Relaxed structures: Rh2Ge on InAlP2(110)

The contact is strained to fit the semiconductor's face, in one or more orientations, and the learned potential PET-MAD chose the terminations. DFT then relaxed each cell, with the semiconductor's middle held.

A periodic cell with two interfaces (Al12Ge18In12P28Rh39), relaxed in r2SCAN:
109
Lattice="4.0118 5.692 0 -4.0118 5.692 0 0.4199 -3.6532 43.6805" pbc="T T T"
In -2.006 2.846 0
In 2.006 2.846 0
P 0 4.398 0
P 0 10.09 0
Al 0 0 2.006
Al 0 5.692 2.006
P -2.006 6.986 2.006
P 2.006 6.986 2.006
In -2.006 2.846 4.012
In 2.006 2.846 4.012
P 0 4.398 4.012
P 0 10.09 4.012
Al 0 0 6.018
Al 0 5.692 6.018
P -2.006 6.986 6.018
P 2.006 6.986 6.018
P 0.008 4.355 7.982
P -0.016 10.062 7.965
In -2.022 2.807 8.07
In 2.007 2.776 8.102
Al 0.005 -0.035 9.948
Al 0.068 5.735 9.904
P -1.963 6.913 10.161
P 2.096 7.166 10.321
Rh 1.851 5.011 11.388
P 0.012 9.516 11.581
Rh 2.275 2.446 12.124
P 0.286 3.429 12.117
Rh -1.918 2.968 12.187
Ge -2.049 6.055 13.204
Ge 1.985 6.469 13.264
Rh 3.982 4.734 13.623
Rh -0.06 4.827 13.784
Rh 0.1 1.971 14.125
Rh 0.07 7.619 14.413
Ge 2.045 3.29 15.241
Ge -1.978 3.381 15.181
Rh 2.074 5.797 15.52
Rh -2.03 5.918 15.568
Rh 0.021 4.001 16.478
Rh 0.04 9.68 16.49
Ge 0.003 0.791 16.829
Ge 0.042 6.485 16.768
Rh -1.968 2.232 17.464
Rh 2.022 2.242 17.519
Rh -1.977 5.067 18.276
Rh 2.04 5.071 18.259
Ge 0.025 3.641 18.911
Ge 0.029 9.332 18.924
Rh 0.029 6.869 19.209
Rh 0.032 1.178 19.253
Rh -1.98 2.95 20.23
Rh 2.032 2.961 20.239
Ge -1.967 6.179 20.512
Ge 2.026 6.17 20.507
Rh 0.028 -0.969 21.201
Rh 0.027 4.721 21.192
Rh 0.025 1.873 21.976
Rh 0.026 7.566 21.966
Ge -1.976 3.323 22.644
Ge 2.032 3.321 22.653
Rh -1.981 5.78 22.927
Rh 2.034 5.781 22.927
Rh 0.028 -1.679 23.926
Rh 0.028 4.022 23.927
Ge 0.028 0.775 24.258
Ge 0.028 6.476 24.252
Rh -1.978 2.213 24.881
Rh 2.033 2.212 24.886
Rh -1.957 5.051 25.679
Rh 2.057 5.051 25.679
Ge 0.074 3.62 26.353
Ge 4.086 3.62 26.354
Rh 0.055 1.144 26.679
Rh 0.056 6.836 26.676
Rh -1.93 2.89 27.626
Rh 2.082 2.89 27.626
Ge 2.017 0.402 27.948
Ge 2.016 6.092 27.948
Rh -0.087 -0.972 28.632
Rh -0.088 4.72 28.631
Rh 0.446 1.976 29.62
Rh 0.445 7.668 29.62
P -1.492 3.14 29.827
P 2.52 3.141 29.827
P 0.435 0.803 31.605
P 0.435 6.495 31.605
In -1.568 4.967 31.71
In 2.444 4.968 31.711
Al 0.439 2.045 33.641
Al 0.439 7.737 33.641
P -1.567 3.326 33.66
P 2.445 3.326 33.66
P 0.43 0.748 35.652
In -1.576 4.887 35.656
In 2.436 4.887 35.656
P 0.429 6.44 35.652
Al 0.42 2.039 37.663
P -1.586 3.333 37.663
P 2.426 3.333 37.663
Al 0.42 7.731 37.663
P 0.42 0.745 39.669
In -1.586 4.885 39.669
In 2.426 4.885 39.669
P 0.42 6.437 39.669
Al 0.42 2.039 41.675
P -1.586 3.333 41.675
P 2.426 3.333 41.675
Al 0.42 7.731 41.675

A periodic cell with two interfaces (Al19Ge30In21P39Rh61), relaxed in r2SCAN:
170
Lattice="4.0118 5.692 0 -8.0236 5.692 0 2.019 -4.6631 44.9734" pbc="T T T"
In -2.006 2.846 0
In 2.006 2.846 0
P -4.012 4.398 0
P 0 4.398 0
In -2.006 8.538 0
P -4.012 10.09 0
Al 0 0 2.006
P -2.006 1.294 2.006
Al -4.012 5.692 2.006
Al 0 5.692 2.006
P -6.018 6.986 2.006
P -2.006 6.986 2.006
In -2.006 2.846 4.012
In 2.006 2.846 4.012
P -4.012 4.398 4.012
P 0 4.398 4.012
In -2.006 8.538 4.012
P -4.012 10.09 4.012
Al 0 0 6.018
P -2.006 1.294 6.018
Al -4.012 5.692 6.018
Al 0 5.692 6.018
P -6.018 6.986 6.018
P -2.006 6.986 6.018
P -3.992 10.008 7.918
P -4.01 4.378 7.973
P -0.016 4.406 8.02
In -2.007 2.82 8.083
In 1.981 2.821 8.083
In -1.98 8.462 8.113
Al 0.033 -0.028 9.823
Al -4.013 5.673 9.954
Al -0.04 5.721 10.025
P -1.986 1.227 10.117
P 2.013 1.309 10.158
P -2.037 7.091 10.301
P -4.066 3.871 11.553
P -0.072 3.896 11.615
P 4.076 4.024 11.568
Rh -2.025 2.755 11.878
Rh 2.096 2.904 11.907
Rh -2.065 8.582 12.177
Rh 1.197 5.468 12.643
In -0.055 1.226 12.876
In -1.442 6.025 13.297
In -4.347 6.923 13.283
Rh -3.554 4.372 13.696
Rh 3.817 4.422 13.777
Ge -3.032 1.851 13.97
Ge 1.449 3.548 14.278
Ge -5.842 4.646 14.522
Rh 1.455 1.217 15.154
Rh -1.075 8.193 15.213
Rh 0.211 5.27 15.392
Ge -0.768 0.372 15.732
Ge -1.997 4.294 15.737
Ge -3.407 7.922 15.836
Rh -4.152 5.634 16.221
Rh -2.589 1.883 16.312
Rh 2.611 3.68 16.364
Rh -6.819 4.542 16.947
Rh -0.116 2.791 17.037
Rh -1.589 6.446 17.206
Ge 1.855 1.308 17.729
Ge -4.818 3.13 17.721
Ge 0.571 5.122 17.816
Rh -1.055 0.25 18.11
Rh -2.555 4.015 18.103
Rh -3.838 7.821 18.179
Rh -4.915 5.287 19.026
Rh -3.486 1.525 19.08
Rh 1.86 3.436 19.088
Ge -1.156 2.394 19.337
Ge 0.196 -1.433 19.381
Ge -2.595 6.107 19.45
Rh 0.856 0.951 20.069
Rh -5.815 2.825 20.076
Rh -0.491 4.742 20.068
Rh -1.837 -0.023 20.832
Rh -3.178 3.785 20.819
Rh 3.502 1.849 20.853
Ge -3.85 1.398 21.5
Ge 1.497 3.301 21.515
Ge -5.206 5.188 21.493
Rh 0.509 -1.34 21.809
Rh -0.825 2.473 21.781
Rh -2.158 6.276 21.824
Rh 1.502 1.175 22.828
Rh -5.153 3.07 22.817
Rh 0.179 4.966 22.816
Ge -0.815 0.341 23.084
Ge -2.15 4.139 23.081
Ge -3.476 7.935 23.111
Rh -2.815 1.761 23.772
Rh 2.51 3.666 23.788
Rh -4.181 5.559 23.78
Rh 1.193 -1.093 24.535
Rh -0.155 2.723 24.521
Rh -1.493 6.515 24.533
Ge -4.824 3.196 25.243
Ge 0.539 5.094 25.238
Ge 1.837 1.287 25.258
Rh -1.137 0.217 25.527
Rh 4.156 2.121 25.523
Rh -2.503 4.022 25.498
Rh -3.489 1.526 26.495
Rh 1.816 3.417 26.545
Rh -4.882 5.305 26.56
Ge 0.162 -1.457 26.802
Ge -1.167 2.357 26.767
Ge -2.547 6.132 26.769
Rh 0.857 0.924 27.544
Rh -5.847 2.754 27.509
Rh -0.535 4.766 27.509
Rh -3.273 3.735 28.234
Rh -1.876 -0.041 28.273
Rh 3.461 1.861 28.282
Ge -3.953 1.335 28.903
Ge 2.81 -0.486 29.035
Ge 1.506 3.276 28.983
Rh -0.809 2.488 29.142
Rh 0.535 -1.366 29.188
Rh -2.278 6.231 29.245
Ge -0.632 0.43 30.335
Rh -5.269 2.989 30.346
Rh 0.096 4.877 30.341
Ge -2.274 4.039 30.38
Rh 1.691 1.225 30.508
Ge 4.371 2.248 30.567
Rh -2.814 1.694 31.14
Rh 2.562 3.986 31.231
Rh -4.031 5.584 31.398
Al -1.263 6.553 31.559
P -2.645 -0.186 32.54
P 2.047 0.244 32.699
In -0.48 3.51 32.658
Rh -0.498 0.755 32.767
In -4.214 3.345 32.807
In 0.491 -1.814 33.012
P -2.327 5.375 33.247
Al -2.041 0.883 34.8
P 0.014 2.221 34.834
Al 2.135 1.147 34.882
P -4.013 2.235 35.034
P 4.132 2.415 35.029
Al -2.026 6.69 35.143
P -2.024 -0.281 36.904
P 2.052 -0.195 36.899
In 0.008 3.817 36.896
In 0.039 -1.732 37.004
In -4.028 3.874 36.957
P -1.99 5.346 37.053
Al -1.993 1.029 38.956
Al 2.019 1.029 38.956
P -3.999 2.323 38.956
P 0.013 2.323 38.956
P 4.025 2.323 38.956
Al -1.993 6.721 38.956
In 0.013 -1.817 40.962
P -1.993 -0.265 40.962
P 2.019 -0.265 40.962
In -3.999 3.875 40.962
In 0.013 3.875 40.962
P -1.993 5.427 40.962
Al -1.993 1.029 42.967
Al 2.019 1.029 42.967
P -3.999 2.323 42.967
P 0.013 2.323 42.967
P 4.025 2.323 42.967
Al -1.993 6.721 42.967
